Relaxed surfaces of NbNi3 (P63/mmc)

Miller indices refer to the conventional cell with roughly a = 5.2 Å, c = 4.2 Å. A slab's termination, or an adsorbate's site, needn't be the most stable one. Unless it was free, the lattice is the bulk crystal's, which may come from another functional.

A (0001) slab (4 Nb and 12 Ni atoms), relaxed in RPBE:
16
Lattice="5.1822 0 0 -2.5911 4.4879 0 0 0 21.3206" pbc="T T F"
Ni 0 1.496 7.459
Nb 2.591 1.496 7.493
Ni -1.296 3.74 7.459
Ni 1.296 3.74 7.459
Nb 0 2.992 9.52
Ni 1.271 0.734 9.59
Ni 3.911 0.734 9.59
Ni 2.591 3.02 9.59
Ni 0 1.468 11.731
Ni -1.32 3.754 11.731
Ni 1.32 3.754 11.731
Nb 2.591 1.496 11.801
Nb 0 2.992 13.828
Ni 1.296 0.748 13.862
Ni 3.887 0.748 13.862
Ni 2.591 2.992 13.862

A (0001) slab with C added as an adsorbate (1 C, 12 Nb and 36 Ni atoms), relaxed in RPBE with the first 24 atoms held:
49
Lattice="0 8.9759 0 -7.7733 4.4879 0 0 0 21.3206" pbc="T T F"
Nb -2.591 1.496 6.243
Ni 0 1.496 6.209
Ni -6.478 3.74 6.209
Ni -3.887 3.74 6.209
Ni -1.296 3.74 6.209
Nb -5.182 5.984 6.243
Ni -2.591 5.984 6.209
Nb 0 5.984 6.243
Ni -6.478 8.228 6.209
Ni -3.887 8.228 6.209
Ni -1.296 8.228 6.209
Ni -5.182 10.472 6.209
Ni -1.271 0.734 8.34
Nb -5.182 2.992 8.27
Ni -2.591 3.02 8.34
Nb 0 2.992 8.27
Ni -6.502 5.222 8.34
Ni -3.863 5.222 8.34
Ni -1.32 5.222 8.34
Ni -5.182 7.508 8.34
Nb -2.591 7.48 8.27
Ni 0 7.508 8.34
Ni -6.454 9.71 8.34
Ni -3.911 9.71 8.34
Ni -0.031 1.49 10.466
Ni -6.498 3.756 10.474
Ni -3.867 3.756 10.474
Ni -1.332 3.765 10.484
Ni -2.56 5.978 10.466
Ni -6.435 8.217 10.504
Ni -3.929 8.217 10.504
Ni -1.259 8.253 10.484
Nb -7.75 10.464 10.528
Ni -5.182 10.458 10.49
Nb -2.614 10.464 10.528
Nb -5.182 5.95 10.591
Ni -2.585 2.957 12.618
Nb -0.032 3.04 12.572
Nb -5.182 3.147 12.637
Ni -6.867 5.21 12.643
Ni -3.498 5.21 12.643
Ni -1.149 5.236 12.639
Ni -0.006 7.445 12.618
Nb -2.559 7.528 12.572
Ni -6.428 9.727 12.616
Ni -3.936 9.727 12.616
Ni -1.442 9.724 12.639
Ni -5.182 7.253 12.781
C -5.182 5.328 13.184

A (0001) slab with C added as an adsorbate (1 C, 12 Nb and 36 Ni atoms), relaxed in RPBE with the first 24 atoms held:
49
Lattice="0 8.9759 0 -7.7733 4.4879 0 0 0 21.3206" pbc="T T F"
Nb -2.591 1.496 6.243
Ni 0 1.496 6.209
Ni -6.478 3.74 6.209
Ni -3.887 3.74 6.209
Ni -1.296 3.74 6.209
Nb -5.182 5.984 6.243
Ni -2.591 5.984 6.209
Nb 0 5.984 6.243
Ni -6.478 8.228 6.209
Ni -3.887 8.228 6.209
Ni -1.296 8.228 6.209
Ni -5.182 10.472 6.209
Ni -1.271 0.734 8.34
Nb -5.182 2.992 8.27
Ni -2.591 3.02 8.34
Nb 0 2.992 8.27
Ni -6.502 5.222 8.34
Ni -3.863 5.222 8.34
Ni -1.32 5.222 8.34
Ni -5.182 7.508 8.34
Nb -2.591 7.48 8.27
Ni 0 7.508 8.34
Ni -6.454 9.71 8.34
Ni -3.911 9.71 8.34
Ni -1.34 3.726 10.44
Ni -2.596 5.952 10.449
Ni -6.453 8.248 10.449
Ni -3.897 8.273 10.44
Ni -3.884 3.736 10.504
Ni -6.504 3.755 10.528
Ni -7.749 5.959 10.481
Nb -5.157 5.997 10.533
Ni -1.262 8.219 10.481
Nb -7.772 10.444 10.533
Ni -5.178 10.471 10.504
Nb -2.555 1.475 10.601
Nb -0.048 3.039 12.544
Nb -2.656 7.498 12.544
Ni -2.63 2.952 12.647
Ni -1.398 5.105 12.557
Ni -3.863 5.25 12.601
Ni -5.121 7.634 12.557
Ni -6.478 9.697 12.601
Ni -3.872 9.777 12.647
Nb -5.29 3.054 12.663
Ni -1.027 0.593 12.765
Ni -6.281 5.609 12.839
Ni -0.225 7.123 12.839
C -7.147 4.126 13.245

A (0001) slab (12 Nb and 36 Ni atoms), relaxed in RPBE with the first 24 atoms held:
48
Lattice="0 8.9759 0 -7.7733 4.4879 0 0 0 21.3206" pbc="T T F"
Nb -2.591 1.496 6.243
Ni 0 1.496 6.209
Ni -6.478 3.74 6.209
Ni -3.887 3.74 6.209
Ni -1.296 3.74 6.209
Nb -5.182 5.984 6.243
Ni -2.591 5.984 6.209
Nb 0 5.984 6.243
Ni -6.478 8.228 6.209
Ni -3.887 8.228 6.209
Ni -1.296 8.228 6.209
Ni -5.182 10.472 6.209
Ni -1.271 0.734 8.34
Nb -5.182 2.992 8.27
Ni -2.591 3.02 8.34
Nb 0 2.992 8.27
Ni -6.502 5.222 8.34
Ni -3.863 5.222 8.34
Ni -1.32 5.222 8.34
Ni -5.182 7.508 8.34
Nb -2.591 7.48 8.27
Ni 0 7.508 8.34
Ni -6.454 9.71 8.34
Ni -3.911 9.71 8.34
Ni 0 1.469 10.478
Ni -6.502 3.756 10.478
Ni -3.862 3.756 10.478
Ni -1.32 3.756 10.478
Ni -2.591 5.957 10.478
Ni -6.453 8.244 10.479
Ni -3.912 8.244 10.479
Ni -1.271 8.244 10.478
Ni -5.182 10.445 10.479
Nb -2.591 1.498 10.555
Nb -5.182 5.985 10.555
Nb 0 5.986 10.555
Ni -1.295 0.749 12.619
Nb -5.182 2.998 12.572
Ni -2.591 2.996 12.619
Nb -0.001 2.993 12.57
Ni -6.481 5.24 12.62
Ni -3.884 5.24 12.62
Ni -1.296 5.237 12.619
Ni -5.182 7.484 12.62
Nb -2.59 7.481 12.57
Ni 0 7.484 12.619
Ni -6.476 9.727 12.617
Ni -3.888 9.727 12.617

A (0001) slab with O added as an adsorbate (12 Nb, 36 Ni and 1 O atoms), relaxed in RPBE with the first 24 atoms held:
49
Lattice="0 8.9759 0 -7.7733 4.4879 0 0 0 21.3206" pbc="T T F"
Nb -2.591 1.496 6.243
Ni 0 1.496 6.209
Ni -6.478 3.74 6.209
Ni -3.887 3.74 6.209
Ni -1.296 3.74 6.209
Nb -5.182 5.984 6.243
Ni -2.591 5.984 6.209
Nb 0 5.984 6.243
Ni -6.478 8.228 6.209
Ni -3.887 8.228 6.209
Ni -1.296 8.228 6.209
Ni -5.182 10.472 6.209
Ni -1.271 0.734 8.34
Nb -5.182 2.992 8.27
Ni -2.591 3.02 8.34
Nb 0 2.992 8.27
Ni -6.502 5.222 8.34
Ni -3.863 5.222 8.34
Ni -1.32 5.222 8.34
Ni -5.182 7.508 8.34
Nb -2.591 7.48 8.27
Ni 0 7.508 8.34
Ni -6.454 9.71 8.34
Ni -3.911 9.71 8.34
Ni 0 1.449 10.448
Nb -2.591 1.506 10.529
Ni -6.493 3.762 10.464
Ni -3.849 3.759 10.482
Ni -1.296 3.755 10.505
Nb -5.182 5.994 10.529
Ni -2.571 5.951 10.507
Nb 0 6.018 10.541
Ni -6.477 8.243 10.505
Ni -3.924 8.247 10.482
Ni -1.281 8.25 10.464
Ni -5.202 10.439 10.507
Ni -1.31 0.756 12.614
Ni -2.628 2.965 12.592
Ni -6.463 5.244 12.614
Ni -3.887 5.24 12.598
Ni -5.146 7.453 12.592
Nb -2.565 7.493 12.557
Ni 0 7.569 12.59
Ni -3.887 9.727 12.598
Nb -5.208 11.981 12.557
Nb 0 2.951 12.682
Ni -1.298 5.294 12.704
Ni -6.475 9.782 12.704
O 0 4.393 13.916

A (0001) slab with O added as an adsorbate (12 Nb, 36 Ni and 1 O atoms), relaxed in RPBE with the first 24 atoms held:
49
Lattice="0 8.9759 0 -7.7733 4.4879 0 0 0 21.3206" pbc="T T F"
Nb -2.591 1.496 6.243
Ni 0 1.496 6.209
Ni -6.478 3.74 6.209
Ni -3.887 3.74 6.209
Ni -1.296 3.74 6.209
Nb -5.182 5.984 6.243
Ni -2.591 5.984 6.209
Nb 0 5.984 6.243
Ni -6.478 8.228 6.209
Ni -3.887 8.228 6.209
Ni -1.296 8.228 6.209
Ni -5.182 10.472 6.209
Ni -1.271 0.734 8.34
Nb -5.182 2.992 8.27
Ni -2.591 3.02 8.34
Nb 0 2.992 8.27
Ni -6.502 5.222 8.34
Ni -3.863 5.222 8.34
Ni -1.32 5.222 8.34
Ni -5.182 7.508 8.34
Nb -2.591 7.48 8.27
Ni 0 7.508 8.34
Ni -6.454 9.71 8.34
Ni -3.911 9.71 8.34
Ni 0 1.471 10.481
Ni -6.504 3.757 10.473
Ni -3.858 3.754 10.473
Ni -1.317 3.752 10.481
Nb -5.181 5.983 10.513
Ni -2.589 5.952 10.473
Nb 0 5.985 10.513
Ni -6.456 8.24 10.481
Ni -3.915 8.242 10.473
Ni -1.269 8.245 10.473
Ni -5.184 10.44 10.473
Nb -2.592 10.471 10.513
Nb -5.182 2.992 12.552
Ni -2.592 2.971 12.573
Ni -6.459 5.245 12.573
Ni -3.883 5.234 12.574
Ni -1.278 5.247 12.573
Ni -5.181 7.459 12.573
Nb -2.591 7.48 12.552
Ni 0 7.484 12.574
Ni -6.495 9.735 12.573
Ni -3.89 9.722 12.574
Ni -1.314 9.733 12.573
Nb 0 2.992 13.176
O 0 2.992 14.897

A (0001) slab with O added as an adsorbate (12 Nb, 36 Ni and 1 O atoms), relaxed in RPBE with the first 24 atoms held:
49
Lattice="0 8.9759 0 -7.7733 4.4879 0 0 0 21.3206" pbc="T T F"
Nb -2.591 1.496 6.243
Ni 0 1.496 6.209
Ni -6.478 3.74 6.209
Ni -3.887 3.74 6.209
Ni -1.296 3.74 6.209
Nb -5.182 5.984 6.243
Ni -2.591 5.984 6.209
Nb 0 5.984 6.243
Ni -6.478 8.228 6.209
Ni -3.887 8.228 6.209
Ni -1.296 8.228 6.209
Ni -5.182 10.472 6.209
Ni -1.271 0.734 8.34
Nb -5.182 2.992 8.27
Ni -2.591 3.02 8.34
Nb 0 2.992 8.27
Ni -6.502 5.222 8.34
Ni -3.863 5.222 8.34
Ni -1.32 5.222 8.34
Ni -5.182 7.508 8.34
Nb -2.591 7.48 8.27
Ni 0 7.508 8.34
Ni -6.454 9.71 8.34
Ni -3.911 9.71 8.34
Ni -2.599 5.959 10.449
Ni -6.46 8.247 10.449
Nb -2.598 1.5 10.537
Ni -6.472 3.736 10.496
Ni -3.858 3.758 10.462
Ni -1.325 3.754 10.469
Ni -7.766 5.937 10.499
Ni -3.914 8.246 10.469
Ni -1.251 8.245 10.499
Ni -5.184 10.438 10.462
Nb -5.202 5.989 10.562
Nb -0.014 5.999 10.562
Nb -7.749 7.489 12.543
Nb -2.587 7.455 12.543
Ni -1.342 0.775 12.6
Ni -2.574 2.993 12.605
Ni -3.846 5.243 12.576
Ni -1.295 5.214 12.607
Ni -5.163 7.49 12.607
Ni -6.463 9.685 12.576
Ni -3.879 9.709 12.605
Nb -5.148 2.972 12.689
Ni -6.497 5.328 12.726
Ni -0.089 7.45 12.726
O -6.386 3.687 13.898

A (10-10) slab (4 Nb and 12 Ni atoms), relaxed in RPBE:
16
Lattice="4.3604 0 0 0 5.1822 0 0 0 22.289" pbc="T T F"
Ni 3.27 1.284 7.422
Ni 3.27 3.899 7.422
Ni 1.09 0 8.056
Nb 1.09 2.591 8.176
Nb 3.27 0 9.53
Ni 3.27 2.591 9.742
Ni 1.09 1.322 10.403
Ni 1.09 3.86 10.403
Ni 3.27 1.322 11.886
Ni 3.27 3.86 11.886
Ni 1.09 2.591 12.547
Nb 1.09 0 12.759
Nb 3.27 2.591 14.113
Ni 3.27 0 14.233
Ni 1.09 1.284 14.867
Ni 1.09 3.899 14.867

A (10-10) slab with C added as an adsorbate (1 C, 8 Nb and 24 Ni atoms), relaxed in RPBE with the first 16 atoms held:
33
Lattice="4.3604 5.1822 0 -4.3604 5.1822 0 0 0 22.289" pbc="T T F"
Ni -1.09 3.899 6.172
Ni 3.27 3.899 6.172
Ni -1.09 6.466 6.172
Ni 3.27 6.466 6.172
Ni -3.27 5.182 6.806
Ni 1.09 5.182 6.806
Nb 1.09 2.591 6.926
Nb 1.09 7.773 6.926
Nb -1.09 5.182 8.28
Nb 3.27 5.182 8.28
Ni -1.09 2.591 8.492
Ni -1.09 7.773 8.492
Ni 1.09 1.322 9.153
Ni 1.09 3.86 9.153
Ni 1.09 6.504 9.153
Ni 1.09 9.043 9.153
Ni -1.099 1.306 10.636
Ni -1.099 3.877 10.636
Ni -1.082 6.488 10.636
Ni -1.082 9.059 10.636
Ni 1.09 2.591 11.208
Ni 1.09 7.773 11.282
Nb -3.27 5.177 11.562
Nb 1.09 5.187 11.562
Nb -1.052 2.591 12.866
Nb -1.128 7.773 12.866
Ni -1.09 5.182 12.992
Ni 3.27 5.182 12.992
C 1.09 2.591 13.157
Ni 1.09 6.558 13.619
Ni 1.09 8.989 13.619
Ni 1.09 4.233 13.956
Ni -3.27 6.132 13.956

A (10-10) slab with C added as an adsorbate (1 C, 8 Nb and 24 Ni atoms), relaxed in RPBE with the first 16 atoms held:
33
Lattice="4.3604 5.1822 0 -4.3604 5.1822 0 0 0 22.289" pbc="T T F"
Ni -1.09 3.899 6.172
Ni 3.27 3.899 6.172
Ni -1.09 6.466 6.172
Ni 3.27 6.466 6.172
Ni -3.27 5.182 6.806
Ni 1.09 5.182 6.806
Nb 1.09 2.591 6.926
Nb 1.09 7.773 6.926
Nb -1.09 5.182 8.28
Nb 3.27 5.182 8.28
Ni -1.09 2.591 8.492
Ni -1.09 7.773 8.492
Ni 1.09 1.322 9.153
Ni 1.09 3.86 9.153
Ni 1.09 6.504 9.153
Ni 1.09 9.043 9.153
Ni -1.09 1.31 10.628
Ni -1.09 3.885 10.589
Ni -1.09 6.521 10.635
Ni -1.09 9.043 10.646
Ni 1.098 2.574 11.314
Ni 1.082 7.756 11.314
Nb -3.233 5.163 11.499
Nb 1.053 5.163 11.499
Nb -1.09 2.809 12.885
Ni 3.27 5.093 12.867
Nb -1.09 7.752 12.893
Ni -1.09 5.319 13.043
Ni -3.27 3.89 13.628
Ni 1.09 3.89 13.628
Ni 0.86 1.263 13.68
Ni 1.32 6.445 13.68
C 3.27 6.379 14.163

A (10-10) slab (8 Nb and 24 Ni atoms), relaxed in RPBE with the first 16 atoms held:
32
Lattice="4.3604 5.1822 0 -4.3604 5.1822 0 0 0 22.289" pbc="T T F"
Ni -1.09 3.899 6.172
Ni 3.27 3.899 6.172
Ni -1.09 6.466 6.172
Ni 3.27 6.466 6.172
Ni -3.27 5.182 6.806
Ni 1.09 5.182 6.806
Nb 1.09 2.591 6.926
Nb 1.09 7.773 6.926
Nb -1.09 5.182 8.28
Nb 3.27 5.182 8.28
Ni -1.09 2.591 8.492
Ni -1.09 7.773 8.492
Ni 1.09 1.322 9.153
Ni 1.09 3.86 9.153
Ni 1.09 6.504 9.153
Ni 1.09 9.043 9.153
Ni -1.09 1.322 10.636
Ni -1.09 3.86 10.636
Ni -1.09 6.504 10.636
Ni -1.09 9.042 10.636
Ni 1.09 2.591 11.293
Ni 1.09 7.773 11.294
Nb -3.27 5.183 11.513
Nb 1.09 5.182 11.513
Nb -1.09 2.591 12.864
Nb -1.09 7.773 12.864
Ni -1.09 5.182 12.98
Ni 3.27 5.182 12.98
Ni -3.27 3.897 13.62
Ni 1.09 3.897 13.619
Ni -3.27 6.467 13.619
Ni 1.09 6.467 13.62

A (10-10) slab with O added as an adsorbate (8 Nb, 24 Ni and 1 O atoms), relaxed in RPBE with the first 16 atoms held:
33
Lattice="4.3604 5.1822 0 -4.3604 5.1822 0 0 0 22.289" pbc="T T F"
Ni -1.09 3.899 6.172
Ni 3.27 3.899 6.172
Ni -1.09 6.466 6.172
Ni 3.27 6.466 6.172
Ni -3.27 5.182 6.806
Ni 1.09 5.182 6.806
Nb 1.09 2.591 6.926
Nb 1.09 7.773 6.926
Nb -1.09 5.182 8.28
Nb 3.27 5.182 8.28
Ni -1.09 2.591 8.492
Ni -1.09 7.773 8.492
Ni 1.09 1.322 9.153
Ni 1.09 3.86 9.153
Ni 1.09 6.504 9.153
Ni 1.09 9.043 9.153
Ni -1.085 1.327 10.649
Ni -1.085 3.855 10.649
Ni -1.1 6.501 10.627
Ni -1.1 9.045 10.627
Ni 1.095 2.591 11.298
Ni 1.071 7.773 11.269
Nb -3.282 5.183 11.493
Nb 1.079 5.181 11.493
Nb -1.01 7.773 12.832
Ni -1.154 5.204 12.921
Ni 3.207 5.16 12.921
Nb -1.097 2.591 13.007
Ni -3.255 3.897 13.619
Ni 1.105 6.468 13.619
Ni 1.209 3.891 13.725
Ni -3.151 6.474 13.725
O 0.052 2.591 14.539

A (10-10) slab with O added as an adsorbate (8 Nb, 24 Ni and 1 O atoms), relaxed in RPBE with the first 16 atoms held:
33
Lattice="4.3604 5.1822 0 -4.3604 5.1822 0 0 0 22.289" pbc="T T F"
Ni -1.09 3.899 6.172
Ni 3.27 3.899 6.172
Ni -1.09 6.466 6.172
Ni 3.27 6.466 6.172
Ni -3.27 5.182 6.806
Ni 1.09 5.182 6.806
Nb 1.09 2.591 6.926
Nb 1.09 7.773 6.926
Nb -1.09 5.182 8.28
Nb 3.27 5.182 8.28
Ni -1.09 2.591 8.492
Ni -1.09 7.773 8.492
Ni 1.09 1.322 9.153
Ni 1.09 3.86 9.153
Ni 1.09 6.504 9.153
Ni 1.09 9.043 9.153
Ni -1.083 1.324 10.644
Ni -1.085 3.885 10.604
Ni -1.091 6.52 10.623
Ni -1.089 9.063 10.671
Ni 1.076 2.575 11.304
Ni 1.101 7.759 11.303
Nb -3.233 5.162 11.462
Nb 1.083 5.175 11.479
Nb -1.102 7.725 12.847
Nb -1.097 2.622 12.945
Ni 3.288 5.107 12.977
Ni -1.114 5.185 13
Ni -3.225 3.852 13.589
Ni 1.061 3.907 13.574
Ni -3.254 6.403 13.642
Ni 1.013 6.463 13.613
O -0.752 1.332 14.326
